Relaxed structures from a DFT study of Mo(cyclo[CCHCHCHCH])Cp adsorbed on Si-terminated hexagonal MoSi2(10-11)

They can include metastable forms and reference structures, such as a clean host or a free molecule. Learned potentials proposed many of the starting structures, and made any amorphous part.

A slab (C10H9Mo31Si70), relaxed in rev-vdW-DF2 with the first 45 atoms held:
120
Lattice="13.8718 0 0 -5.2924 12.8226 0 0 0 25" pbc="T T F"
Si 7.802 1.327 6.018
Si 2.546 1.763 6
Si 3.97 3.891 6.018
Si -1.287 4.328 6
Si 0.137 6.456 6.018
Si 8.752 6.892 6
Si -3.696 9.02 6.018
Si 4.919 9.457 6
Si 6.343 11.585 6.018
Si 1.086 12.021 6
Si 11.927 1.24 6.596
Si 8.094 3.804 6.596
Si 4.261 6.369 6.596
Si 0.429 8.933 6.596
Si -3.404 11.498 6.596
Si 5.538 2.025 7.139
Mo 0.258 2.458 7.148
Si 1.705 4.59 7.139
Mo 10.297 5.023 7.148
Si -2.128 7.154 7.139
Mo 6.464 7.587 7.148
Si 7.911 9.719 7.139
Mo 2.631 10.152 7.148
Si 4.079 12.283 7.139
Mo -1.202 12.716 7.148
Mo 9.633 1.958 7.717
Mo 5.8 4.523 7.717
Mo 1.968 7.087 7.717
Mo -1.865 9.652 7.717
Mo 8.174 12.216 7.717
Mo 7.054 0.176 8.287
Si 1.803 0.589 8.296
Mo 3.221 2.74 8.287
Si 11.842 3.153 8.296
Mo -0.612 5.305 8.287
Si 8.009 5.718 8.296
Mo 9.427 7.869 8.287
Si 4.176 8.282 8.296
Mo 5.594 10.434 8.287
Si 0.343 10.847 8.296
Si 11.172 0.112 8.839
Si 7.34 2.676 8.839
Si 3.507 5.241 8.839
Si -0.326 7.805 8.839
Si -4.159 10.37 8.839
Si 4.675 0.88 9.426
Si 13.308 1.319 9.378
Si 0.838 3.435 9.431
Si 9.477 3.888 9.385
Si 10.88 5.996 9.422
Si 5.642 6.45 9.387
Si 7.074 8.559 9.427
Si 1.81 9.023 9.363
Si 3.227 11.145 9.421
Si -2.028 11.584 9.369
Si 8.794 0.785 10.084
Si 4.974 3.345 10.072
Si 1.128 5.883 10.083
Si -2.691 8.467 10.083
Si 7.341 11.035 10.085
Mo 11.006 1.962 10.476
Mo 7.183 4.525 10.479
Mo 3.347 7.096 10.541
Si 4.796 9.274 10.524
Mo -0.473 9.653 10.499
Mo -4.323 12.213 10.478
Si 2.391 1.538 10.58
Si -1.394 4.12 10.621
Si 8.617 6.683 10.615
Si 0.944 11.827 10.574
Mo 2.716 4.011 11.134
Mo -1.134 6.61 11.105
Mo 6.52 1.487 11.177
Mo 8.924 9.18 11.198
Mo 5.08 11.757 11.175
Mo 0.056 2.21 11.611
Mo 10.115 4.78 11.623
Mo 6.263 7.351 11.632
Mo 2.472 9.939 11.575
Mo -1.401 12.472 11.614
Si 12.571 0.127 11.825
Si 8.729 2.7 11.836
Si 4.93 5.217 11.836
Si 1.064 7.878 11.83
Si -2.747 10.389 11.813
Si 4.184 2.114 12.221
Si 10.46 7.27 12.238
Si 6.559 9.812 12.248
Si 2.73 12.389 12.226
Si 0.348 4.617 12.44
Si 2.416 5.966 12.638
Si 1.657 0.405 12.831
Si 10.235 1 12.833
Si 11.701 2.913 12.801
Si 6.441 3.544 12.843
Si 7.874 5.509 12.832
Si 4.109 8.289 12.769
Si 0.17 10.678 12.799
Si 8.818 11.242 12.834
Si -1.11 8.445 12.936
Mo 0.327 6.564 13.975
C 2.594 6.651 14.422
C 3.334 7.934 14.669
H 2.767 8.859 14.809
H -1.659 4.421 14.875
H 3.169 4.58 15.019
H -2.58 6.941 14.991
C 3.363 5.652 15.089
C -1.113 5.273 15.272
C -1.6 6.609 15.329
C 4.422 7.607 15.565
C 4.458 6.237 15.766
C 0.178 5.247 15.882
H 0.802 4.367 16.015
C -0.616 7.416 15.989
H 5.125 8.334 15.971
H -0.694 8.482 16.189
H 5.219 5.689 16.32
C 0.474 6.576 16.322
H 1.386 6.892 16.822

A slab (C10H9Mo31Si70), relaxed in rev-vdW-DF2 with the first 45 atoms held:
120
Lattice="13.8718 0 0 -5.2924 12.8226 0 0 0 25" pbc="T T F"
Si 7.802 1.327 6.018
Si 2.546 1.763 6
Si 3.97 3.891 6.018
Si -1.287 4.328 6
Si 0.137 6.456 6.018
Si 8.752 6.892 6
Si -3.696 9.02 6.018
Si 4.919 9.457 6
Si 6.343 11.585 6.018
Si 1.086 12.021 6
Si 11.927 1.24 6.596
Si 8.094 3.804 6.596
Si 4.261 6.369 6.596
Si 0.429 8.933 6.596
Si -3.404 11.498 6.596
Si 5.538 2.025 7.139
Mo 0.258 2.458 7.148
Si 1.705 4.59 7.139
Mo 10.297 5.023 7.148
Si -2.128 7.154 7.139
Mo 6.464 7.587 7.148
Si 7.911 9.719 7.139
Mo 2.631 10.152 7.148
Si 4.079 12.283 7.139
Mo -1.202 12.716 7.148
Mo 9.633 1.958 7.717
Mo 5.8 4.523 7.717
Mo 1.968 7.087 7.717
Mo -1.865 9.652 7.717
Mo 8.174 12.216 7.717
Mo 7.054 0.176 8.287
Si 1.803 0.589 8.296
Mo 3.221 2.74 8.287
Si 11.842 3.153 8.296
Mo -0.612 5.305 8.287
Si 8.009 5.718 8.296
Mo 9.427 7.869 8.287
Si 4.176 8.282 8.296
Mo 5.594 10.434 8.287
Si 0.343 10.847 8.296
Si 11.172 0.112 8.839
Si 7.34 2.676 8.839
Si 3.507 5.241 8.839
Si -0.326 7.805 8.839
Si -4.159 10.37 8.839
Si 4.684 0.892 9.426
Si 13.304 1.326 9.372
Si 0.842 3.444 9.426
Si 9.476 3.885 9.381
Si 10.88 5.997 9.429
Si 5.645 6.451 9.378
Si 7.052 8.56 9.421
Si 1.809 9.016 9.387
Si 3.246 11.127 9.422
Si -2.021 11.589 9.366
Si 8.803 0.783 10.078
Si 4.96 3.35 10.085
Si 1.139 5.909 10.074
Si -2.703 8.445 10.076
Si 7.35 11.032 10.078
Mo 11.01 1.959 10.479
Mo 7.173 4.526 10.473
Mo 3.351 7.088 10.479
Mo -0.495 9.654 10.535
Si 0.971 11.846 10.513
Mo -4.31 12.214 10.499
Si 2.405 1.562 10.581
Si -1.439 4.116 10.581
Si 8.639 6.682 10.623
Si 4.786 9.248 10.601
Mo 8.907 9.17 11.116
Mo 6.543 1.501 11.173
Mo 2.685 4.049 11.18
Mo -1.121 6.599 11.162
Mo 5.087 11.747 11.18
Mo 0.062 2.219 11.613
Mo 10.101 4.784 11.614
Mo 6.282 7.344 11.609
Mo 2.447 9.917 11.629
Mo -1.374 12.499 11.594
Si 12.591 0.125 11.83
Si 8.742 2.7 11.823
Si 4.895 5.265 11.833
Si 1.119 7.783 11.826
Si -2.763 10.396 11.797
Si 4.203 2.129 12.232
Si 0.35 4.684 12.229
Si 6.61 9.845 12.226
Si 2.78 12.412 12.238
Si 10.431 7.223 12.384
Si -1.316 8.561 12.692
Si 0.346 10.917 12.708
Si 1.623 0.435 12.808
Si 10.286 0.987 12.836
Si 11.701 2.974 12.831
Si 6.394 3.563 12.837
Si 7.865 5.466 12.795
Si 2.61 6.112 12.849
Si 4.055 8.071 12.823
Si 8.901 11.043 12.909
Mo -3.581 9.15 14.06
H 7.501 7.913 14.197
H -1.874 11.281 14.422
C -1.268 9.084 14.461
C 8.304 8.235 14.854
C -1.625 10.392 14.999
H 9.532 6.362 15.081
C 9.387 7.415 15.308
H 7.729 10.344 15.359
H -0.312 7.323 15.473
C -0.648 8.358 15.541
C 8.433 9.521 15.453
C 10.178 8.203 16.19
C 9.597 9.501 16.274
C -1.184 10.423 16.345
H -2.791 7.883 16.697
C -0.565 9.194 16.656
H -3.899 10.329 16.868
H -1.274 11.28 17.011
H -0.124 8.931 17.616

A slab (C10H9Mo31Si70), relaxed in rev-vdW-DF2 with the first 45 atoms held:
120
Lattice="13.8718 0 0 -5.2924 12.8226 0 0 0 25" pbc="T T F"
Si 7.802 1.327 6.018
Si 2.546 1.763 6
Si 3.97 3.891 6.018
Si -1.287 4.328 6
Si 0.137 6.456 6.018
Si 8.752 6.892 6
Si -3.696 9.02 6.018
Si 4.919 9.457 6
Si 6.343 11.585 6.018
Si 1.086 12.021 6
Si 11.927 1.24 6.596
Si 8.094 3.804 6.596
Si 4.261 6.369 6.596
Si 0.429 8.933 6.596
Si -3.404 11.498 6.596
Si 5.538 2.025 7.139
Mo 0.258 2.458 7.148
Si 1.705 4.59 7.139
Mo 10.297 5.023 7.148
Si -2.128 7.154 7.139
Mo 6.464 7.587 7.148
Si 7.911 9.719 7.139
Mo 2.631 10.152 7.148
Si 4.079 12.283 7.139
Mo -1.202 12.716 7.148
Mo 9.633 1.958 7.717
Mo 5.8 4.523 7.717
Mo 1.968 7.087 7.717
Mo -1.865 9.652 7.717
Mo 8.174 12.216 7.717
Mo 7.054 0.176 8.287
Si 1.803 0.589 8.296
Mo 3.221 2.74 8.287
Si 11.842 3.153 8.296
Mo -0.612 5.305 8.287
Si 8.009 5.718 8.296
Mo 9.427 7.869 8.287
Si 4.176 8.282 8.296
Mo 5.594 10.434 8.287
Si 0.343 10.847 8.296
Si 11.172 0.112 8.839
Si 7.34 2.676 8.839
Si 3.507 5.241 8.839
Si -0.326 7.805 8.839
Si -4.159 10.37 8.839
Si 4.672 0.879 9.428
Si 13.311 1.324 9.378
Si 0.846 3.439 9.434
Si 9.474 3.888 9.377
Si 10.879 5.999 9.422
Si 5.637 6.452 9.377
Si 7.066 8.562 9.423
Si 1.811 9.021 9.367
Si 3.232 11.14 9.424
Si -2.031 11.58 9.377
Si 8.793 0.783 10.084
Si 4.966 3.344 10.08
Si 1.134 5.888 10.1
Si -2.698 8.471 10.08
Si 7.343 11.036 10.084
Mo 11.007 1.963 10.472
Mo 7.178 4.522 10.477
Mo 3.343 7.087 10.505
Si 4.791 9.267 10.543
Mo -0.48 9.649 10.503
Mo -4.322 12.222 10.475
Si 2.394 1.553 10.589
Si -1.406 4.121 10.618
Si 8.613 6.681 10.601
Si 0.949 11.822 10.562
Mo -1.135 6.613 11.11
Mo 6.517 1.481 11.176
Mo 2.712 4.043 11.181
Mo 8.912 9.178 11.182
Mo 5.085 11.758 11.168
Mo 0.057 2.218 11.615
Mo 10.106 4.773 11.609
Mo 6.265 7.353 11.616
Mo 2.468 9.919 11.587
Mo -1.398 12.47 11.618
Si 12.572 0.133 11.82
Si 8.721 2.697 11.842
Si 4.923 5.239 11.815
Si 1.073 7.856 11.852
Si -2.711 10.346 11.883
Si 4.191 2.119 12.236
Si 10.432 7.265 12.228
Si 6.572 9.815 12.238
Si 2.737 12.377 12.229
Si 0.365 4.678 12.372
Si 1.653 0.403 12.831
Si 10.229 0.992 12.828
Si 11.694 2.897 12.793
Si 6.43 3.546 12.834
Si 7.87 5.514 12.824
Si 2.468 6 12.805
Si 4.069 8.166 12.776
Si 0.218 10.719 12.767
Si 8.836 11.225 12.816
Si -1.193 8.463 12.903
Mo 0.212 6.635 13.992
C 3.263 7.077 14.235
H 11.38 5.191 14.29
H 1.755 8.741 14.592
C -1.667 5.549 14.9
H -0.308 3.756 14.995
H 4.923 5.789 15.004
C 2.218 7.835 14.99
C 4.1 6.469 15.227
C -0.498 4.794 15.253
C -1.592 6.816 15.536
H -2.347 7.597 15.494
C 0.319 5.617 16.07
C -0.361 6.876 16.235
C 2.567 7.724 16.353
H 1.274 5.338 16.507
C 3.676 6.873 16.496
H -0.019 7.723 16.819
H 2.091 8.263 17.172
H 4.147 6.596 17.438
